Relaxed structures from a DFT study of these cases:
- the reaction Co(PF3)3* → Co(PF3)3(g) at the added Co atom (originally bonded to 3 Co) on Co(0001) with an adatom
- the reaction Co* + 3 PF3(g) → Co(PF3)3(g) at the added Co atom (originally bonded to 3 Co) on Co(0001) with an adatom
- the etch reaction Co(s) + 3 PF3(g) → Co(PF3)3(g) of bulk Co (P63/mmc)
- the reaction Co(PF3)2* + PF3(g) → Co(PF3)3* at the added Co atom (originally bonded to 3 Co) on Co(0001) with an adatom
- the added Co atom (originally bonded to 3 Co) carrying 2 PF3 on Co(0001) with an adatom
- the added Co atom (originally bonded to 3 Co) carrying 3 PF3 on Co(0001) with an adatom

They can include metastable forms and reference structures, such as a clean host or a free molecule. Learned potentials proposed many of the starting structures, and made any amorphous part.

A slab (76 Co, 9 F and 3 P atoms, net moment 130.9 μB), relaxed in r2SCAN+rVV10 with the first 25 atoms held:
88
Lattice="12.3167 0 0 6.1583 10.6666 0 0 0 25" pbc="T T F"
Co 0 0 6
Co 2.463 0 6
Co 4.927 0 6
Co 7.39 0 6
Co 9.853 0 6
Co 1.232 2.133 6
Co 3.695 2.133 6
Co 6.158 2.133 6
Co 8.622 2.133 6
Co 11.085 2.133 6
Co 2.463 4.267 6
Co 4.927 4.267 6
Co 7.39 4.267 6
Co 9.853 4.267 6
Co 12.317 4.267 6
Co 3.695 6.4 6
Co 6.158 6.4 6
Co 8.622 6.4 6
Co 11.085 6.4 6
Co 13.548 6.4 6
Co 4.927 8.533 6
Co 7.39 8.533 6
Co 9.853 8.533 6
Co 12.317 8.533 6
Co 14.78 8.533 6
Co 7.377 1.419 7.946
Co 12.311 1.413 7.95
Co 6.137 3.547 7.939
Co 13.558 3.558 7.947
Co 7.396 5.669 7.913
Co 12.344 5.685 7.931
Co 6.177 7.816 7.945
Co 8.656 7.835 7.943
Co 11.063 7.827 7.941
Co 13.573 7.82 7.947
Co 12.304 9.936 7.933
Co 7.395 9.959 7.935
Co 14.792 9.953 7.95
Co 2.441 1.423 7.959
Co 4.914 1.423 7.95
Co 9.855 1.411 7.973
Co 3.689 3.526 7.955
Co 8.623 3.536 7.991
Co 11.068 3.564 7.968
Co 4.945 5.691 7.961
Co 9.851 5.691 7.964
Co 14.788 5.699 7.957
Co 16.034 7.805 7.961
Co 9.859 9.93 7.971
Co 17.281 9.963 7.951
Co 0.013 0.016 9.944
Co 1.235 2.131 9.913
Co 3.697 2.098 9.924
Co 6.167 2.134 9.891
Co 11.105 2.15 9.894
Co 2.471 4.263 9.912
Co 4.902 4.259 9.91
Co 7.352 4.293 9.877
Co 12.316 4.267 9.895
Co 6.108 6.437 9.918
Co 8.493 6.444 9.922
Co 11.159 6.398 9.938
Co 13.567 6.408 9.918
Co 15.994 6.389 9.934
Co 12.302 8.52 9.902
Co 14.789 8.529 9.911
Co 7.378 8.578 9.897
Co 17.224 8.556 9.928
Co 8.645 10.639 9.935
Co 11.068 10.646 9.924
Co 13.536 10.66 9.875
Co 16.03 10.65 9.897
Co 8.64 2.128 10
Co 9.834 4.318 10.085
Co 9.844 8.447 10.071
Co 9.799 6.157 11.808
F 9.161 2.364 12.078
P 9.396 4.054 12.269
F 6.813 6.683 12.83
F 12.754 5.642 12.883
F 8.005 4.081 13.027
P 11.453 6.513 12.979
P 8.345 6.977 13.005
F 12.135 7.924 12.978
F 8.244 8.534 13.127
F 10.363 3.719 13.469
F 11.279 6.398 14.527
F 8.408 6.665 14.533

A slab (76 Co, 9 F and 3 P atoms, net moment 130.9 μB), relaxed in r2SCAN+rVV10 with the first 25 atoms held:
88
Lattice="12.3167 0 0 6.1583 10.6666 0 0 0 25" pbc="T T F"
Co 0 0 6
Co 2.463 0 6
Co 4.927 0 6
Co 7.39 0 6
Co 9.853 0 6
Co 1.232 2.133 6
Co 3.695 2.133 6
Co 6.158 2.133 6
Co 8.622 2.133 6
Co 11.085 2.133 6
Co 2.463 4.267 6
Co 4.927 4.267 6
Co 7.39 4.267 6
Co 9.853 4.267 6
Co 12.317 4.267 6
Co 3.695 6.4 6
Co 6.158 6.4 6
Co 8.622 6.4 6
Co 11.085 6.4 6
Co 13.548 6.4 6
Co 4.927 8.533 6
Co 7.39 8.533 6
Co 9.853 8.533 6
Co 12.317 8.533 6
Co 14.78 8.533 6
Co 2.467 1.445 7.948
Co 9.849 1.398 7.946
Co 12.309 1.437 7.933
Co 4.898 1.459 7.95
Co 8.625 3.518 7.928
Co 6.159 3.563 7.95
Co 11.104 3.566 7.94
Co 4.918 5.715 7.948
Co 12.311 5.655 7.939
Co 14.78 5.694 7.936
Co 11.061 7.83 7.912
Co 13.517 7.812 7.945
Co 17.234 9.946 7.945
Co 7.4 9.972 7.949
Co 9.856 9.991 7.941
Co 7.368 1.408 7.954
Co 3.709 3.594 7.959
Co 13.532 3.566 7.97
Co 7.418 5.703 7.966
Co 9.861 5.689 7.962
Co 6.154 7.83 7.962
Co 8.606 7.835 7.989
Co 15.99 7.803 7.95
Co 12.296 9.947 7.957
Co 14.739 9.938 7.961
Co 4.937 0.025 9.908
Co 7.397 0.023 9.935
Co 12.311 0.013 9.872
Co 3.666 2.143 9.917
Co 6.148 2.129 9.907
Co 8.619 2.114 9.912
Co 11.084 2.165 9.896
Co 13.536 2.159 9.924
Co 9.816 4.229 9.942
Co 4.922 4.26 9.92
Co 7.394 4.268 9.884
Co 14.743 4.255 9.937
Co 3.709 6.37 9.947
Co 6.167 6.367 9.891
Co 13.603 6.387 9.901
Co 11.209 6.5 9.923
Co 14.82 8.528 9.934
Co 17.23 8.516 9.887
Co 9.91 8.552 9.881
Co 12.39 8.573 9.929
Co 8.62 10.652 9.893
Co 16 10.664 9.901
Co 7.38 8.52 9.989
Co 12.249 4.326 10.069
Co 8.686 6.402 10.085
Co 10.292 5.53 11.81
F 7.329 7.965 12.076
P 8.666 6.914 12.279
F 8.395 3.188 12.85
F 12.244 7.843 12.846
F 10.69 2.628 12.972
P 9.785 3.908 12.967
P 11.732 6.369 13.011
F 13.13 5.675 13.127
F 9.374 8.093 13.065
F 7.873 6.227 13.456
F 9.746 4.108 14.516
F 11.432 6.46 14.541

A slab (76 Co, 9 F and 3 P atoms, net moment 131.2 μB), relaxed in r2SCAN+rVV10 with the first 25 atoms held:
88
Lattice="12.3167 0 0 6.1583 10.6666 0 0 0 25" pbc="T T F"
Co 0 0 6
Co 2.463 0 6
Co 4.927 0 6
Co 7.39 0 6
Co 9.853 0 6
Co 1.232 2.133 6
Co 3.695 2.133 6
Co 6.158 2.133 6
Co 8.622 2.133 6
Co 11.085 2.133 6
Co 2.463 4.267 6
Co 4.927 4.267 6
Co 7.39 4.267 6
Co 9.853 4.267 6
Co 12.317 4.267 6
Co 3.695 6.4 6
Co 6.158 6.4 6
Co 8.622 6.4 6
Co 11.085 6.4 6
Co 13.548 6.4 6
Co 4.927 8.533 6
Co 7.39 8.533 6
Co 9.853 8.533 6
Co 12.317 8.533 6
Co 14.78 8.533 6
Co 7.383 1.437 7.948
Co 9.852 1.41 7.941
Co 12.314 1.419 7.95
Co 8.637 3.547 7.947
Co 6.138 3.567 7.945
Co 13.558 3.558 7.943
Co 7.382 5.706 7.934
Co 12.296 5.692 7.928
Co 6.141 7.808 7.946
Co 8.621 7.823 7.936
Co 11.061 7.834 7.942
Co 13.532 7.814 7.949
Co 7.398 9.944 7.947
Co 12.307 9.953 7.944
Co 2.471 1.434 7.955
Co 4.915 1.435 7.957
Co 3.691 3.531 7.952
Co 11.063 3.542 7.951
Co 4.89 5.707 7.955
Co 9.843 5.698 8.015
Co 14.759 5.701 7.957
Co 15.986 7.824 7.955
Co 9.847 9.952 7.966
Co 14.747 9.972 7.958
Co 17.256 9.967 7.954
Co 7.384 0.006 9.908
Co 9.854 0.008 9.908
Co 1.235 2.112 9.9
Co 6.156 2.11 9.902
Co 8.642 2.153 9.906
Co 11.077 2.159 9.911
Co 2.489 4.257 9.917
Co 4.909 4.256 9.909
Co 7.376 4.258 9.88
Co 12.341 4.265 9.884
Co 6.137 6.405 9.925
Co 13.595 6.414 9.919
Co 7.397 8.524 9.897
Co 12.328 8.532 9.9
Co 14.81 8.541 9.92
Co 17.231 8.533 9.904
Co 8.649 10.644 9.919
Co 11.063 10.637 9.914
Co 6.174 10.664 9.901
Co 3.697 2.108 9.952
Co 3.704 6.385 9.951
Co 8.56 6.382 9.997
Co 11.168 6.387 9.992
Co 9.859 8.433 10.034
Co 9.858 4.329 10.055
Co 9.872 6.091 11.957
F 7.826 8.446 12.724
F 11.934 8.425 12.734
F 8.651 3.285 12.878
F 11.029 3.252 12.878
F 6.841 6.301 12.881
F 12.902 6.273 12.896
P 8.271 6.949 12.919
P 11.477 6.932 12.93
P 9.854 4.291 12.953
F 9.856 4.416 14.516
F 8.383 7.02 14.478
F 11.36 7.004 14.489

A slab (76 Co, 9 F and 3 P atoms, net moment 131.1 μB), relaxed in r2SCAN+rVV10 with the first 25 atoms held:
88
Lattice="12.3167 0 0 6.1583 10.6666 0 0 0 25" pbc="T T F"
Co 0 0 6
Co 2.463 0 6
Co 4.927 0 6
Co 7.39 0 6
Co 9.853 0 6
Co 1.232 2.133 6
Co 3.695 2.133 6
Co 6.158 2.133 6
Co 8.622 2.133 6
Co 11.085 2.133 6
Co 2.463 4.267 6
Co 4.927 4.267 6
Co 7.39 4.267 6
Co 9.853 4.267 6
Co 12.317 4.267 6
Co 3.695 6.4 6
Co 6.158 6.4 6
Co 8.622 6.4 6
Co 11.085 6.4 6
Co 13.548 6.4 6
Co 4.927 8.533 6
Co 7.39 8.533 6
Co 9.853 8.533 6
Co 12.317 8.533 6
Co 14.78 8.533 6
Co 9.85 1.419 7.947
Co 3.677 3.559 7.947
Co 8.629 3.573 7.946
Co 4.898 5.712 7.947
Co 7.394 5.676 7.949
Co 14.766 5.709 7.95
Co 11.08 7.819 7.946
Co 13.537 7.859 7.944
Co 2.432 1.402 7.953
Co 4.906 1.431 7.952
Co 7.355 1.442 7.96
Co 12.306 1.406 7.954
Co 6.122 3.571 7.955
Co 11.087 3.581 7.962
Co 13.542 3.563 7.963
Co 9.853 5.68 7.988
Co 12.291 5.683 7.956
Co 6.149 7.825 7.953
Co 8.616 7.815 7.958
Co 15.999 7.848 7.952
Co 9.837 9.945 7.958
Co 7.352 9.957 7.951
Co 12.3 9.984 7.954
Co 14.737 9.994 7.959
Co 17.245 9.96 7.962
Co 4.932 0.008 9.907
Co 3.685 2.14 9.896
Co 6.162 2.124 9.928
Co 8.614 2.115 9.904
Co 11.084 2.129 9.897
Co 13.524 2.141 9.913
Co 7.382 4.25 9.911
Co 4.932 4.273 9.903
Co 14.766 4.274 9.905
Co 3.7 6.391 9.899
Co 6.181 6.401 9.89
Co 13.522 6.405 9.884
Co 7.401 8.535 9.904
Co 9.854 8.534 9.919
Co 12.322 8.549 9.906
Co 14.792 8.535 9.902
Co 17.245 8.541 9.917
Co 16.017 10.646 9.92
Co 6.173 10.662 9.944
Co 8.612 10.665 9.913
Co 13.551 10.659 9.944
Co 9.834 4.24 9.998
Co 12.298 4.268 10.027
Co 8.649 6.375 9.969
Co 11.085 6.431 9.984
Co 10.974 5.068 11.963
F 7.928 4.634 12.824
F 14.037 4.63 12.791
F 12.255 7.856 12.821
F 9.89 7.969 12.778
F 9.161 2.613 12.869
F 12.801 2.605 12.858
P 12.545 4.153 12.925
P 11.022 6.887 12.919
P 9.421 4.159 12.954
F 9.481 4.233 14.516
F 12.496 4.236 14.489
F 10.988 6.824 14.483

A molecule (1 Co, 9 F and 3 P atoms, net moment 1 μB), relaxed in r2SCAN+rVV10:
13
pbc="F F F"
Co 0.174 -0.59 0.66
P 0.941 1.344 0.565
F -0.018 2.578 0.553
F 1.828 1.786 -0.642
F 1.886 1.8 1.724
P -1.846 -0.22 0.822
F -2.902 -1.372 0.729
F -2.405 0.695 -0.315
F -2.505 0.548 2.022
P 1.007 -1.442 -1.021
F 2.549 -1.624 -1.246
F 0.719 -0.641 -2.331
F 0.572 -2.861 -1.52
